Relaxed crystal structures

Mn2Al3Si (P4mm), relaxed in r2SCAN:
{"group": "P4mm", "cell": {"a": 3.017, "c": 8.523}, "sites": [["Mn", "1a", 0, 0, 0], ["Mn", "1b", 0.5, 0.5, 0.5263], ["Al", "1b", 0.5, 0.5, 0.1697], ["Al", "1a", 0, 0, 0.3631], ["Al", "1b", 0.5, 0.5, 0.8319], ["Si", "1a", 0, 0, 0.6552]]}

Mn18Al27Si8 (P4mm), no spin, relaxed in r2SCAN:
{"group": "P4mm", "cell": {"a": 8.966, "c": 8.287}, "sites": [["Mn", "1a", 0, 0, 0], ["Mn", "4e", 0.329, 0, -0.032], ["Mn", "4d", 0.3324, 0.3324, -0.039], ["Mn", "1b", 0.5, 0.5, 0.4982], ["Mn", "4d", 0.1634, 0.1634, 0.4904], ["Mn", "4f", 0.1661, 0.5, 0.4983], ["Al", "1b", 0.5, 0.5, 0.1202], ["Al", "4d", 0.1732, 0.1732, 0.1294], ["Al", "4f", 0.1693, 0.5, 0.121], ["Al", "1a", 0, 0, 0.3257], ["Al", "4e", 0.3394, 0, 0.3244], ["Al", "4d", 0.335, 0.335, 0.3295], ["Al", "1b", 0.5, 0.5, 0.8082], ["Al", "4d", 0.1609, 0.1609, 0.8136], ["Al", "4f", 0.1634, 0.5, 0.8098], ["Si", "4e", 0.3289, 0, 0.6293], ["Si", "4d", 0.3306, 0.3306, 0.6364]]}

Mn4Al5Si3 (Cm), relaxed in r2SCAN:
{"group": "Cm", "cell": {"a": 8.511, "b": 8.511, "c": 4.563, "beta": 117.86}, "sites": [["Mn", "2a", 0, 0, 0], ["Mn", "2a", 0.5082, 0, -0.001], ["Mn", "4b", 0.2534, 0.2541, -0.0006], ["Al", "2a", 0.1672, 0, 0.6669], ["Al", "2a", 0.6722, 0, 0.6558], ["Al", "4b", 0.4191, 0.2538, 0.6605], ["Al", "2a", 0.3276, 0, 0.3022], ["Si", "2a", 0.8264, 0, 0.281], ["Si", "4b", 0.5742, 0.2523, 0.2838]]}

TiMnAl2 (P4/mmm), relaxed in r2SCAN:
{"group": "P4/mmm", "cell": {"a": 2.801, "c": 7.616}, "sites": [["Mn", "1a", 0, 0, 0], ["Ti", "1b", 0, 0, 0.5], ["Al", "2h", 0.5, 0.5, 0.2335]]}

TiMnAl (P4122), relaxed in r2SCAN:
{"group": "P4_122", "cell": {"a": 5.077, "c": 7.109}, "sites": [["Ti", "4c", 0.2427, 0.2427, 0.375], ["Mn", "4a", 0, 0.2346, 0], ["Al", "4b", 0.5, 0.2363, 0]]}

TiMnAl (Cmcm), relaxed in r2SCAN:
{"group": "Cmcm", "cell": {"a": 5.149, "b": 8.737, "c": 8.192}, "sites": [["Ti", "8f", 0, 0.3361, 0.0621], ["Mn", "8g", 0.2551, 0.082, 0.25], ["Al", "4a", 0, 0, 0], ["Al", "4c", 0, 0.8243, 0.25]]}

TiMnAl (P3m1), relaxed in r2SCAN:
{"group": "P3m1", "cell": {"a": 4.389, "c": 5.46}, "sites": [["Ti", "1a", 0, 0, 0], ["Ti", "1b", "1/3", "2/3", 0.1859], ["Mn", "1c", "2/3", "1/3", 0.3392], ["Al", "1a", 0, 0, 0.4932], ["Mn", "1b", "1/3", "2/3", 0.6866], ["Al", "1c", "2/3", "1/3", 0.8361]]}
